Relaxed point defects in Bi2GeSe4 (R3m)

Each is one defect in a periodic cell, named by the atoms that it adds and removes. Nearby atoms may have rearranged, and its site needn't be the most stable one. Unless it was free, the lattice is the bulk crystal's, which may come from another functional.

F in place of one Se atom (Bi14FGe7Se27, charge +1), loosely relaxed in r2SCAN+rVV10:
49
Lattice="-10.1702 3.523 0 -2.034 10.5691 0 -2.034 -1.1743 -13.3319" pbc="T T T"
Se -4.057 -0.015 -11.471
Se -10.201 3.515 -11.49
Se -6.108 3.522 -11.47
Se -4.076 7.043 -11.457
Se -12.212 7.091 -11.471
Se -10.183 10.578 -11.464
Se -8.162 7.061 -11.446
Bi -6.105 8.224 -9.456
Bi -12.204 11.749 -9.451
Bi -6.104 1.17 -9.446
Bi -2.023 1.182 -9.424
Bi -8.13 4.714 -9.437
Bi -4.075 4.725 -9.44
Bi -10.156 8.233 -9.432
Se -8.124 2.356 -7.896
Se -4.061 2.356 -7.892
Se -12.198 9.408 -7.881
Se -8.109 9.384 -7.86
Se -4.049 9.399 -7.878
Se -10.13 5.883 -7.845
Se -6.115 5.891 -7.839
Se -2.09 3.531 -5.097
Se -10.144 10.554 -5.101
Se -6.114 3.323 -4.996
Se -10.071 3.412 -5.007
Se -3.986 7.067 -5.013
Se -5.909 10.519 -5.047
F -8.837 7.512 -4.883
Ge -1.926 1.213 -3.851
Ge -10.19 8.243 -3.882
Ge -8.046 11.572 -3.851
Ge -8.066 4.339 -3.764
Ge -4.032 4.625 -3.825
Ge -5.805 8.317 -3.787
Ge -12.089 11.651 -3.83
Se -4.077 2.369 -1.662
Se -4.171 9.377 -1.731
Se -10.185 13.014 -1.731
Se -10.181 5.874 -1.64
Se -6.111 5.883 -1.645
Se -2.074 5.883 -1.63
Se -8.186 9.404 -1.642
Bi -10.177 3.549 -0.045
Bi -6.091 3.544 -0.038
Bi -2.044 3.515 -0.033
Bi -8.128 7.048 -0.043
Bi -4.076 7.047 -0.02
Bi -10.183 10.566 -0.008
Bi -6.141 10.578 -0.034

F in place of one Se atom (Bi14FGe7Se27, charge -1), loosely relaxed in r2SCAN+rVV10:
49
Lattice="-10.1702 3.523 0 -2.034 10.5691 0 -2.034 -1.1743 -13.3319" pbc="T T T"
Bi -4.086 2.412 -13.328
Bi -4.401 9.443 -13.322
Se -6.125 3.58 -11.493
Se -8.107 7.118 -11.485
Se -12.202 7.154 -11.463
Se -10.068 10.593 -11.479
Se -10.212 3.569 -11.425
Se -4.048 7.037 -11.422
Se -3.974 0.154 -11.256
Bi -12.144 11.763 -9.58
Bi -8.181 4.753 -9.477
Bi -1.97 1.215 -9.398
Bi -6.07 1.259 -9.383
Bi -4.056 4.759 -9.436
Bi -10.112 8.256 -9.444
Bi -6.07 8.253 -9.443
Se -8.144 2.411 -7.896
Se -6.112 5.905 -7.873
Se -12.153 9.437 -7.927
Se -8.09 9.444 -7.867
Se -3.988 9.409 -7.912
Se -4.02 2.412 -7.846
Se -10.021 6.007 -7.789
Se -2.121 3.483 -5.065
Se -3.939 6.97 -5.139
Se -10.122 10.486 -5.093
Se -5.975 10.524 -5.086
Se -6.109 3.298 -4.988
Se -10.078 3.385 -5.021
F -9.008 7.3 -4.97
Ge -5.936 8.176 -3.993
Ge -10.195 8.145 -3.871
Ge -12.134 11.573 -3.874
Ge -1.964 1.14 -3.84
Ge -8.084 4.285 -3.751
Ge -4.047 4.617 -3.842
Ge -8.066 11.541 -3.812
Se -4.412 9.101 -2.164
Se -10.282 13.057 -1.73
Se -4.078 2.423 -1.63
Se -10.261 5.854 -1.599
Se -6.138 5.878 -1.633
Se -2.02 5.925 -1.63
Se -8.14 9.377 -1.645
Bi -5.77 10.557 -0.162
Bi -4.087 7.097 -0.092
Bi -6.174 3.537 -0.005
Bi -8.162 7.071 -0.045
Bi -10.085 10.603 -0.049

F in place of one Se atom (Bi14FGe7Se27, charge +1), loosely relaxed in HSE06:
49
Lattice="-10.1702 3.523 0 -2.034 10.5691 0 -2.034 -1.1743 -13.3319" pbc="T T T"
Bi -12.213 9.374 -13.328
Se -4.055 -0.015 -11.489
Se -10.199 3.518 -11.509
Se -6.103 3.524 -11.482
Se -4.069 7.042 -11.472
Se -12.208 7.106 -11.492
Se -8.151 7.063 -11.452
Se -10.181 10.58 -11.48
Bi -6.094 1.184 -9.489
Bi -2.028 1.189 -9.471
Bi -8.129 4.715 -9.469
Bi -4.06 4.733 -9.477
Bi -10.152 8.244 -9.471
Bi -6.096 8.234 -9.491
Bi -12.201 11.755 -9.489
Se -8.118 2.354 -7.947
Se -4.055 2.364 -7.945
Se -10.148 5.884 -7.924
Se -6.11 5.888 -7.921
Se -12.192 9.418 -7.93
Se -8.105 9.409 -7.935
Se -4.05 9.428 -7.94
Se -10.152 10.554 -5.054
Se -6.116 3.303 -4.958
Se -10.079 3.387 -4.965
Se -2.116 3.511 -5.047
Se -3.969 7.062 -4.975
Se -5.918 10.524 -4.995
F -8.875 7.498 -4.848
Ge -1.937 1.196 -3.806
Ge -4.045 4.614 -3.784
Ge -10.215 8.233 -3.849
Ge -5.771 8.327 -3.75
Ge -12.091 11.644 -3.779
Ge -8.067 11.569 -3.8
Ge -8.077 4.293 -3.726
Se -4.154 9.376 -1.686
Se -10.179 13.001 -1.695
Se -4.073 2.367 -1.635
Se -10.186 5.883 -1.62
Se -6.116 5.885 -1.626
Se -2.076 5.882 -1.606
Se -8.181 9.409 -1.62
Bi -2.045 3.52 -0.024
Bi -10.164 3.571 -0.04
Bi -6.086 3.556 -0.038
Bi -4.079 7.041 -0.017
Bi -8.125 7.055 -0.037
Bi -6.137 10.575 -0.032

F in place of one Se atom (Bi14FGe7Se27, charge -1), relaxed in HSE06:
49
Lattice="-10.1702 3.523 0 -2.034 10.5691 0 -2.034 -1.1743 -13.3319" pbc="T T T"
Bi -4.412 9.478 -13.28
Se -6.117 3.584 -11.511
Se -12.182 7.138 -11.485
Se -8.087 7.13 -11.509
Se -10.084 10.614 -11.49
Se -10.187 3.58 -11.429
Se -4.045 7.057 -11.428
Se -3.965 0.174 -11.267
Bi -12.14 11.769 -9.621
Bi -8.169 4.77 -9.524
Bi -4.033 4.77 -9.478
Bi -10.101 8.28 -9.484
Bi -6.053 8.261 -9.476
Bi -1.965 1.212 -9.423
Bi -6.086 1.291 -9.415
Se -8.149 2.442 -7.951
Se -3.988 9.418 -7.961
Se -12.143 9.455 -7.98
Se -4.014 2.428 -7.904
Se -6.071 5.92 -7.939
Se -10.013 6.031 -7.875
Se -8.086 9.484 -7.939
Se -3.929 6.946 -5.099
Se -10.089 3.353 -4.957
Se -2.17 3.47 -5.033
Se -10.138 10.489 -5.049
Se -5.988 10.52 -5.034
Se -6.119 3.275 -4.946
F -9.058 7.307 -4.936
Ge -5.934 8.162 -3.969
Ge -1.987 1.14 -3.808
Ge -4.066 4.605 -3.803
Ge -10.246 8.145 -3.84
Ge -8.087 11.535 -3.778
Ge -12.134 11.562 -3.83
Ge -8.087 4.228 -3.682
Se -4.403 9.083 -2.141
Se -10.276 13.007 -1.657
Se -4.062 2.405 -1.621
Se -10.248 5.856 -1.563
Se -6.135 5.863 -1.618
Se -2.032 5.91 -1.617
Se -8.146 9.373 -1.614
Bi -5.735 10.55 -0.182
Bi -4.097 7.081 -0.098
Bi -6.16 3.523 -0.007
Bi -2.058 3.588 -0.01
Bi -8.149 7.078 -0.049
Bi -10.084 10.576 -0.029

F in place of one Se atom (Bi14FGe7Se27, atomic moments summing to 0.6 μB), loosely relaxed in HSE06:
49
Lattice="-10.1702 3.523 0 -2.034 10.5691 0 -2.034 -1.1743 -13.3319" pbc="T T T"
Se -4.041 0.023 -11.464
Se -10.209 3.527 -11.51
Se -6.117 3.534 -11.491
Se -4.071 7.036 -11.479
Se -12.218 7.128 -11.504
Se -8.152 7.073 -11.471
Se -10.144 10.585 -11.492
Bi -6.076 1.201 -9.487
Bi -2.021 1.204 -9.494
Bi -8.161 4.73 -9.468
Bi -4.066 4.741 -9.477
Bi -10.148 8.243 -9.487
Bi -6.101 8.243 -9.491
Bi -12.187 11.774 -9.513
Se -8.128 2.371 -7.953
Se -12.199 9.435 -7.962
Se -4.042 9.434 -7.97
Se -4.05 2.37 -7.944
Se -10.135 5.934 -7.907
Se -6.12 5.911 -7.929
Se -8.118 9.42 -7.942
Se -10.141 10.527 -5.066
Se -6.09 3.301 -4.979
Se -10.066 3.386 -4.975
Se -2.125 3.498 -5.045
Se -3.948 7.029 -5.004
Se -5.919 10.511 -4.987
F -8.991 7.363 -4.916
Ge -10.234 8.192 -3.864
Ge -1.937 1.186 -3.81
Ge -8.074 4.316 -3.77
Ge -4.059 4.606 -3.794
Ge -5.776 8.296 -3.777
Ge -12.097 11.62 -3.801
Ge -8.075 11.568 -3.804
Se -4.198 9.316 -1.785
Se -10.182 13.044 -1.748
Se -4.067 2.377 -1.646
Se -10.192 5.877 -1.631
Se -6.109 5.887 -1.632
Se -2.046 5.902 -1.611
Se -8.159 9.404 -1.634
Bi -0.033 0.044 -0.074
Bi -8.132 7.063 -0.052
Bi -6.1 10.574 -0.066
Bi -2.042 3.531 -0.02
Bi -6.1 3.563 -0.042
Bi -4.076 7.045 -0.023
Bi -10.165 10.584 -0.019

One Se vacancy (Bi14Ge7Se27, charge +2), relaxed in r2SCAN+rVV10:
48
Lattice="-10.1702 3.523 0 -2.034 10.5691 0 -2.034 -1.1743 -13.3319" pbc="T T T"
Se -4.059 -0.01 -11.479
Se -10.192 3.53 -11.496
Se -6.1 3.522 -11.48
Se -8.11 7.036 -11.497
Se -4.065 7.035 -11.465
Se -12.204 7.091 -11.495
Se -10.174 10.574 -11.483
Bi -4.057 4.722 -9.453
Bi -6.082 8.22 -9.452
Bi -12.199 11.753 -9.462
Bi -6.092 1.176 -9.442
Bi -2.016 1.182 -9.432
Bi -8.118 4.704 -9.432
Bi -10.15 8.239 -9.444
Se -8.119 2.347 -7.891
Se -4.043 2.365 -7.894
Se -10.13 5.893 -7.852
Se -12.174 9.408 -7.893
Se -8.1 9.383 -7.862
Se -4.043 9.406 -7.883
Se -6.094 5.884 -7.846
Se -6.179 3.319 -5.009
Se -10.114 3.442 -5
Se -2.179 3.652 -5.01
Se -4.043 7.109 -5.024
Se -10.263 10.525 -5.003
Se -5.913 10.574 -5.027
Ge -1.954 1.252 -3.809
Ge -4.196 4.693 -3.814
Ge -5.824 8.381 -3.767
Ge -8.07 11.591 -3.813
Ge -12.206 11.718 -3.803
Ge -8.11 4.323 -3.74
Ge -10.494 8.363 -3.738
Se -4.087 2.372 -1.671
Se -1.974 5.829 -1.736
Se -4.172 9.376 -1.737
Se -10.183 13.016 -1.732
Se -10.184 5.846 -1.626
Se -6.101 5.89 -1.646
Se -8.171 9.416 -1.644
Bi -8.137 7.049 -0.054
Bi -10.168 3.536 -0.015
Bi -2.034 3.497 -0.042
Bi -6.092 3.551 -0.037
Bi -4.093 7.051 -0.021
Bi -10.166 10.559 -0.019
Bi -6.143 10.594 -0.044

One Se vacancy (Bi14Ge7Se27), loosely relaxed in r2SCAN+rVV10:
48
Lattice="-10.1702 3.523 0 -2.034 10.5691 0 -2.034 -1.1743 -13.3319" pbc="T T T"
Bi -8.184 2.331 -13.296
Bi -10.201 5.88 -13.288
Bi -6.134 5.964 -13.254
Bi -12.175 9.411 -13.296
Se -6.134 3.622 -11.481
Se -8.176 7.109 -11.456
Se -4.116 0.019 -11.448
Se -10.238 3.546 -11.43
Se -12.249 7.11 -11.429
Se -4.125 7.067 -11.431
Se -10.167 10.598 -11.437
Bi -2.104 1.157 -9.51
Bi -8.202 4.824 -9.521
Bi -10.193 8.257 -9.466
Bi -12.148 11.76 -9.504
Bi -6.133 1.24 -9.441
Bi -4.091 4.75 -9.378
Bi -6.145 8.288 -9.447
Se -8.154 2.386 -7.913
Se -4.084 2.396 -7.868
Se -10.165 5.95 -7.889
Se -6.143 5.928 -7.878
Se -12.196 9.425 -7.861
Se -4.074 9.434 -7.938
Se -8.177 9.477 -7.879
Se -6.155 10.538 -5.254
Se -10.137 3.519 -5.055
Se -4.03 7.138 -5.112
Se -6.203 3.44 -4.885
Se -10.318 10.58 -4.861
Se -2.114 3.102 -4.76
Se -7.858 7.221 -4.724
Ge -2.053 0.832 -4.076
Ge -5.791 8.368 -4.044
Ge -8.294 11.739 -3.709
Ge -12.319 11.751 -3.733
Ge -4.086 4.304 -3.588
Ge -8.075 4.669 -3.593
Ge -9.904 8.333 -3.434
Bi -5.091 10.063 -1.775
Se -4.137 2.439 -1.63
Se -10.246 5.849 -1.582
Se -6.144 5.907 -1.563
Se -2.085 5.941 -1.566
Se -8.219 9.386 -1.621
Se -10.219 12.964 -1.61
Bi -2.088 3.537 -0.009
Bi -2.27 10.503 -0.007

One Se vacancy (Bi14Ge7Se27, charge +1, atomic moments summing to 0.7 μB), relaxed in r2SCAN+rVV10:
48
Lattice="-10.1702 3.523 0 -2.034 10.5691 0 -2.034 -1.1743 -13.3319" pbc="T T T"
Bi -10.136 5.896 -13.299
Bi -8.17 9.439 -13.29
Se -4.068 0.013 -11.453
Se -10.161 3.53 -11.453
Se -6.092 3.53 -11.449
Se -12.197 6.981 -11.373
Se -4.051 7.041 -11.432
Se -8.084 7.076 -11.427
Se -10.246 10.581 -11.418
Bi -2.04 1.117 -9.473
Bi -6.138 1.187 -9.408
Bi -8.115 4.728 -9.423
Bi -4.058 4.702 -9.407
Bi -10.13 8.261 -9.411
Bi -5.885 8.319 -9.435
Bi -12.369 11.84 -9.431
Se -4.043 2.318 -7.893
Se -8.171 2.369 -7.894
Se -10.186 5.862 -7.91
Se -6.057 5.946 -7.894
Se -8.055 9.414 -7.882
Se -12.192 9.45 -7.897
Se -10.175 3.452 -5.092
Se -6.132 3.473 -5.06
Se -2.044 3.481 -5.075
Se -8.143 7.005 -5.078
Se -4.084 7.02 -5.068
Se -10.189 10.506 -5.056
Se -6.1 10.514 -5.074
Ge -2.022 1.115 -3.861
Ge -8.144 4.653 -3.86
Ge -4.073 4.658 -3.861
Ge -10.177 8.159 -3.869
Ge -6.103 8.187 -3.864
Ge -12.21 11.689 -3.839
Ge -8.159 11.694 -3.841
Se -2.071 5.872 -1.667
Se -4.088 2.352 -1.645
Se -10.171 5.891 -1.632
Se -6.127 5.879 -1.635
Se -8.127 9.405 -1.629
Se -4.102 9.417 -1.624
Se -10.171 12.911 -1.645
Bi -10.189 10.544 -0.065
Bi -0.014 0.024 -0.037
Bi -6.096 3.525 -0.012
Bi -2.046 3.532 -0.035
Bi -4.098 7.064 -0.012

One Se vacancy (Bi14Ge7Se27, charge -2), loosely relaxed in r2SCAN+rVV10:
48
Lattice="-10.1702 3.523 0 -2.034 10.5691 0 -2.034 -1.1743 -13.3319" pbc="T T T"
Bi -8.171 2.388 -13.307
Bi -10.181 5.976 -13.322
Se -12.225 7.107 -11.452
Se -10.144 10.628 -11.479
Se -4.063 0.051 -11.383
Se -6.108 3.515 -11.372
Se -10.154 3.634 -11.36
Se -8.117 7.131 -11.448
Se -4.091 7.085 -11.427
Bi -12.142 11.793 -9.558
Bi -2.066 1.186 -9.489
Bi -6.112 1.275 -9.464
Bi -8.15 4.83 -9.519
Bi -10.139 8.28 -9.498
Bi -4.076 4.758 -9.43
Bi -6.104 8.296 -9.438
Se -8.135 2.404 -7.908
Se -4.058 2.413 -7.865
Se -6.064 5.929 -7.864
Se -10.125 5.987 -7.895
Se -12.163 9.443 -7.914
Se -8.15 9.43 -7.867
Se -4.03 9.446 -7.918
Se -6.218 10.428 -5.185
Se -10.226 3.47 -5.055
Se -4.066 7.04 -5.01
Se -6.243 3.463 -4.928
Se -8.093 7.087 -4.893
Se -10.296 10.554 -4.894
Se -2.163 2.999 -4.668
Ge -2.165 0.689 -4.004
Ge -5.98 8.165 -3.811
Ge -8.261 11.706 -3.762
Ge -8.206 4.706 -3.696
Ge -12.336 11.677 -3.719
Ge -4.153 4.343 -3.619
Ge -9.97 8.264 -3.51
Se -6.165 5.964 -1.662
Se -8.223 9.412 -1.673
Se -4.182 2.481 -1.61
Se -10.207 5.946 -1.576
Se -2.087 5.949 -1.614
Se -10.211 12.976 -1.609
Bi -4.847 10.031 -1.463
Bi -4.142 7.238 -0.123
Bi -0.156 0.061 0.001
Bi -2.133 3.575 -0.003
Bi -10.15 10.623 -0.004

One Se vacancy (Bi14Ge7Se27, charge -4), loosely relaxed in r2SCAN+rVV10:
48
Lattice="-10.1702 3.523 0 -2.034 10.5691 0 -2.034 -1.1743 -13.3319" pbc="T T T"
Se -4.088 0.003 -11.367
Se -8.133 7.046 -11.369
Se -4.065 7.043 -11.401
Se -12.219 7.07 -11.429
Se -10.128 10.568 -11.426
Se -6.11 3.455 -11.332
Se -10.12 3.568 -11.338
Bi -2.068 1.126 -9.513
Bi -8.156 4.749 -9.47
Bi -10.132 8.22 -9.475
Bi -6.09 8.23 -9.455
Bi -12.122 11.744 -9.528
Bi -6.098 1.187 -9.448
Bi -4.054 4.717 -9.42
Se -4.036 2.357 -7.864
Se -10.156 5.909 -7.875
Se -12.162 9.412 -7.874
Se -4.032 9.411 -7.904
Se -8.115 2.323 -7.844
Se -6.039 5.882 -7.84
Se -8.116 9.341 -7.849
Se -6.179 10.599 -5.116
Se -10.319 3.562 -4.994
Se -2.14 3.576 -4.953
Se -8.223 6.968 -4.951
Se -4.179 7.181 -4.988
Se -6.191 3.476 -4.939
Se -10.167 10.524 -4.855
Ge -2.133 1.197 -3.876
Ge -6.131 8.273 -3.878
Ge -8.222 4.697 -3.752
Ge -8.197 11.658 -3.76
Ge -4.152 4.585 -3.686
Ge -10.171 8.289 -3.675
Ge -2.494 8.452 -3.562
Se -4.134 2.454 -1.63
Se -10.222 5.91 -1.591
Se -6.173 5.914 -1.629
Se -2.046 5.904 -1.604
Se -8.126 9.432 -1.578
Bi -4.601 9.72 -1.609
Se -10.189 12.933 -1.604
Bi -4.126 7.201 -0.094
Bi -2.174 10.569 -0.069
Bi -6.095 3.515 -0.012
Bi -2.15 3.524 -0.025
Bi -8.154 7.15 -0.023
Bi -10.089 10.575 -0.017

One Se vacancy (Bi14Ge7Se27, charge -3, atomic moments summing to 0.7 μB), loosely relaxed in r2SCAN+rVV10:
48
Lattice="-10.1702 3.523 0 -2.034 10.5691 0 -2.034 -1.1743 -13.3319" pbc="T T T"
Se -4.085 0.008 -11.378
Se -10.139 3.58 -11.36
Se -12.232 7.08 -11.448
Se -8.142 7.059 -11.393
Se -4.082 7.058 -11.41
Se -10.145 10.589 -11.443
Se -6.12 3.467 -11.344
Bi -2.076 1.145 -9.509
Bi -8.168 4.771 -9.489
Bi -10.151 8.238 -9.475
Bi -12.134 11.756 -9.535
Bi -6.118 1.208 -9.446
Bi -4.074 4.723 -9.418
Bi -6.106 8.244 -9.443
Se -8.124 2.339 -7.862
Se -4.051 2.37 -7.867
Se -10.145 5.938 -7.872
Se -12.17 9.408 -7.881
Se -4.046 9.426 -7.913
Se -6.062 5.888 -7.843
Se -8.146 9.37 -7.849
Se -6.226 10.59 -5.134
Se -10.226 3.559 -5.041
Se -4.106 7.159 -5.05
Se -2.128 3.402 -4.896
Se -6.195 3.48 -4.94
Se -8.144 7.079 -4.891
Se -10.352 10.609 -4.841
Ge -2.12 1.062 -3.882
Ge -6.02 8.303 -3.875
Ge -4.12 4.505 -3.672
Ge -8.186 4.71 -3.728
Ge -2.285 8.333 -3.715
Ge -8.245 11.726 -3.743
Ge -10.152 8.276 -3.589
Se -4.145 2.454 -1.649
Se -10.24 5.919 -1.597
Se -6.181 5.918 -1.631
Se -2.069 5.917 -1.597
Se -8.18 9.417 -1.62
Se -10.209 12.953 -1.6
Bi -4.767 9.809 -1.485
Bi -4.162 7.21 -0.07
Bi -6.11 3.52 -0.008
Bi -2.149 3.539 -0.022
Bi -8.165 7.141 -0.024
Bi -10.117 10.59 -0.003
Bi -2.213 10.58 -0.048

One Se vacancy (Bi14Ge7Se27, charge -1, atomic moments summing to 0.7 μB), relaxed in r2SCAN+rVV10:
48
Lattice="-10.1702 3.523 0 -2.034 10.5691 0 -2.034 -1.1743 -13.3319" pbc="T T T"
Bi -8.175 2.355 -13.296
Bi -10.209 5.912 -13.298
Bi -12.199 9.429 -13.313
Se -10.171 10.591 -11.451
Se -4.105 0.018 -11.435
Se -6.137 3.545 -11.414
Se -10.206 3.573 -11.401
Se -12.252 7.108 -11.445
Se -8.163 7.099 -11.442
Se -4.124 7.078 -11.442
Bi -6.142 1.25 -9.473
Bi -2.104 1.163 -9.512
Bi -8.19 4.81 -9.518
Bi -10.186 8.263 -9.47
Bi -12.164 11.766 -9.53
Bi -4.107 4.745 -9.413
Bi -6.142 8.283 -9.445
Se -8.157 2.373 -7.912
Se -4.087 2.397 -7.883
Se -6.121 5.919 -7.871
Se -10.162 5.95 -7.89
Se -12.203 9.421 -7.884
Se -8.177 9.44 -7.876
Se -4.068 9.443 -7.934
Se -6.173 10.536 -5.211
Se -4.054 7.171 -5.107
Se -10.148 3.53 -5.045
Se -6.204 3.443 -4.897
Se -10.334 10.593 -4.862
Se -7.916 7.204 -4.759
Se -2.133 3.095 -4.748
Ge -2.077 0.82 -3.997
Ge -5.84 8.359 -3.981
Ge -8.288 11.739 -3.714
Ge -12.344 11.768 -3.737
Ge -4.092 4.305 -3.587
Ge -8.104 4.684 -3.625
Ge -9.938 8.328 -3.453
Se -4.154 2.457 -1.647
Se -10.246 5.903 -1.591
Se -6.174 5.916 -1.591
Se -2.098 5.95 -1.592
Se -8.224 9.393 -1.636
Bi -4.989 9.963 -1.598
Se -10.218 12.975 -1.615
Bi -2.127 3.568 -0.002
Bi -4.15 7.228 -0.037
Bi -2.244 10.571 -0.03

One Se vacancy (Bi14Ge7Se27, charge +1, atomic moments summing to 0.7 μB), relaxed in HSE06:
48
Lattice="-10.1702 3.523 0 -2.034 10.5691 0 -2.034 -1.1743 -13.3319" pbc="T T T"
Bi -10.184 5.904 -13.32
Bi -12.175 9.406 -13.283
Bi -6.13 5.861 -13.222
Bi -4.221 9.429 -13.233
Se -4.099 0.005 -11.452
Se -10.266 3.523 -11.526
Se -6.13 3.648 -11.544
Se -12.266 7.102 -11.478
Se -4.128 7.073 -11.451
Se -10.178 10.595 -11.463
Se -8.169 7.047 -11.448
Bi -2.127 1.149 -9.546
Bi -8.183 4.841 -9.503
Bi -10.197 8.24 -9.534
Bi -6.119 8.288 -9.489
Bi -12.137 11.735 -9.531
Bi -6.159 1.209 -9.426
Bi -4.082 4.741 -9.419
Se -10.171 5.948 -7.954
Se -4.076 9.439 -7.991
Se -8.159 2.351 -7.937
Se -4.088 2.383 -7.924
Se -6.141 5.917 -7.924
Se -12.194 9.419 -7.931
Se -8.184 9.467 -7.942
Se -6.165 10.545 -5.257
Se -4.028 7.206 -5.055
Se -10.161 3.521 -5.003
Se -6.249 3.463 -4.836
Se -2.154 3.091 -4.712
Se -10.469 10.682 -4.673
Se -7.858 7.285 -4.65
Ge -2.106 0.818 -4.146
Ge -5.808 8.428 -4.075
Ge -2.304 8.352 -3.635
Ge -8.423 11.826 -3.613
Ge -4.098 4.218 -3.52
Ge -8.06 4.71 -3.529
Ge -9.888 8.423 -3.334
Bi -4.951 10.028 -1.845
Se -4.144 2.369 -1.659
Se -10.225 5.86 -1.568
Se -6.149 5.889 -1.563
Se -2.086 5.896 -1.557
Se -8.198 9.436 -1.61
Se -10.206 12.972 -1.609
Bi -2.082 3.523 -0.054
Bi -6.141 3.473 -0.009

One Se vacancy (Bi14Ge7Se27), relaxed in HSE06:
48
Lattice="-10.1702 3.523 0 -2.034 10.5691 0 -2.034 -1.1743 -13.3319" pbc="T T T"
Bi -8.199 2.344 -13.303
Bi -10.202 5.875 -13.297
Bi -12.189 9.401 -13.299
Bi -6.13 5.918 -13.233
Se -4.094 0.028 -11.467
Se -6.125 3.64 -11.518
Se -12.249 7.119 -11.455
Se -8.168 7.087 -11.469
Se -4.14 7.079 -11.47
Se -10.199 10.621 -11.45
Se -10.243 3.565 -11.444
Bi -2.106 1.156 -9.559
Bi -8.203 4.843 -9.553
Bi -6.136 1.237 -9.48
Bi -10.187 8.266 -9.51
Bi -6.133 8.296 -9.488
Bi -12.146 11.777 -9.546
Bi -4.085 4.758 -9.411
Se -8.149 2.372 -7.974
Se -10.164 5.972 -7.957
Se -4.09 9.453 -7.991
Se -4.094 2.406 -7.938
Se -6.132 5.95 -7.938
Se -12.189 9.442 -7.937
Se -8.165 9.491 -7.944
Se -6.146 10.5 -5.2
Se -3.999 7.204 -5.087
Se -10.154 3.504 -4.984
Se -6.231 3.41 -4.819
Se -10.319 10.597 -4.788
Se -2.142 3.046 -4.678
Se -7.808 7.237 -4.616
Ge -2.077 0.785 -4.059
Ge -5.751 8.376 -4.007
Ge -12.324 11.753 -3.669
Ge -8.318 11.733 -3.641
Ge -4.1 4.246 -3.535
Ge -8.077 4.648 -3.538
Ge -9.88 8.354 -3.394
Bi -5.056 10.045 -1.766
Se -4.157 2.447 -1.602
Se -10.238 5.855 -1.565
Se -6.152 5.892 -1.551
Se -2.083 5.922 -1.566
Se -8.246 9.382 -1.607
Se -10.217 12.96 -1.596
Bi -2.077 3.543 -0.029
Bi -2.275 10.516 -0.019

One Se vacancy (Bi14Ge7Se27, charge -1, atomic moments summing to 0.7 μB), relaxed in HSE06:
48
Lattice="-10.1702 3.523 0 -2.034 10.5691 0 -2.034 -1.1743 -13.3319" pbc="T T T"
Bi -8.184 2.368 -13.294
Bi -10.208 5.91 -13.306
Bi -12.215 9.429 -13.307
Se -4.084 0.033 -11.453
Se -12.249 7.114 -11.476
Se -8.153 7.081 -11.466
Se -4.129 7.091 -11.48
Se -10.201 10.616 -11.465
Se -6.128 3.544 -11.444
Se -10.207 3.589 -11.421
Bi -2.105 1.166 -9.557
Bi -8.189 4.824 -9.559
Bi -12.164 11.782 -9.575
Bi -6.148 1.262 -9.518
Bi -4.104 4.754 -9.456
Bi -10.171 8.273 -9.508
Bi -6.133 8.292 -9.49
Se -8.155 2.367 -7.975
Se -4.093 2.408 -7.953
Se -10.156 5.964 -7.96
Se -12.194 9.438 -7.965
Se -4.083 9.458 -7.987
Se -6.109 5.937 -7.938
Se -8.16 9.44 -7.94
Se -6.173 10.505 -5.158
Se -4.034 7.242 -5.085
Se -10.159 3.513 -4.977
Se -6.233 3.416 -4.829
Se -10.335 10.608 -4.789
Se -2.153 3.024 -4.655
Se -7.881 7.207 -4.675
Ge -2.097 0.754 -3.979
Ge -5.823 8.362 -3.95
Ge -12.348 11.767 -3.675
Ge -8.105 4.667 -3.568
Ge -8.313 11.734 -3.646
Ge -4.104 4.251 -3.537
Ge -9.907 8.347 -3.41
Se -4.172 2.452 -1.606
Se -10.237 5.905 -1.57
Se -6.169 5.908 -1.577
Se -2.097 5.939 -1.589
Se -8.245 9.389 -1.614
Bi -4.986 9.943 -1.574
Se -10.214 12.974 -1.594
Bi -2.118 3.581 -0.013
Bi -4.147 7.212 -0.041
Bi -2.249 10.588 -0.032

One Se vacancy (Bi14Ge7Se27, charge -2), relaxed in HSE06:
48
Lattice="-10.1702 3.523 0 -2.034 10.5691 0 -2.034 -1.1743 -13.3319" pbc="T T T"
Bi -8.178 2.394 -13.312
Bi -10.185 5.975 -13.329
Se -12.221 7.114 -11.483
Se -8.11 7.123 -11.46
Se -4.088 7.097 -11.458
Se -10.17 10.647 -11.496
Se -4.05 0.058 -11.409
Se -6.1 3.517 -11.397
Se -10.157 3.643 -11.371
Bi -8.147 4.849 -9.556
Bi -12.145 11.802 -9.592
Bi -2.084 1.193 -9.534
Bi -6.12 1.292 -9.506
Bi -4.07 4.769 -9.469
Bi -10.132 8.284 -9.523
Bi -6.1 8.306 -9.474
Se -8.129 2.401 -7.964
Se -10.115 6.001 -7.952
Se -12.156 9.45 -7.972
Se -4.042 9.473 -7.972
Se -4.073 2.431 -7.929
Se -6.044 5.946 -7.922
Se -8.141 9.432 -7.926
Se -6.227 10.381 -5.14
Se -10.236 3.452 -4.985
Se -4.055 7.107 -4.973
Se -6.261 3.443 -4.857
Se -8.07 7.079 -4.836
Se -10.285 10.559 -4.827
Se -2.176 2.92 -4.568
Ge -2.189 0.612 -3.981
Ge -5.976 8.161 -3.77
Ge -12.342 11.678 -3.666
Ge -8.279 11.706 -3.708
Ge -4.143 4.267 -3.571
Ge -8.201 4.705 -3.641
Ge -9.929 8.284 -3.468
Se -8.23 9.402 -1.667
Se -4.189 2.476 -1.588
Se -10.198 5.949 -1.562
Se -6.159 5.963 -1.649
Se -2.092 5.951 -1.61
Se -10.204 12.972 -1.599
Bi -4.845 10.027 -1.44
Bi -4.147 7.244 -0.133
Bi -0.165 0.073 -0.014
Bi -2.124 3.599 -0.015
Bi -10.164 10.626 -0.008
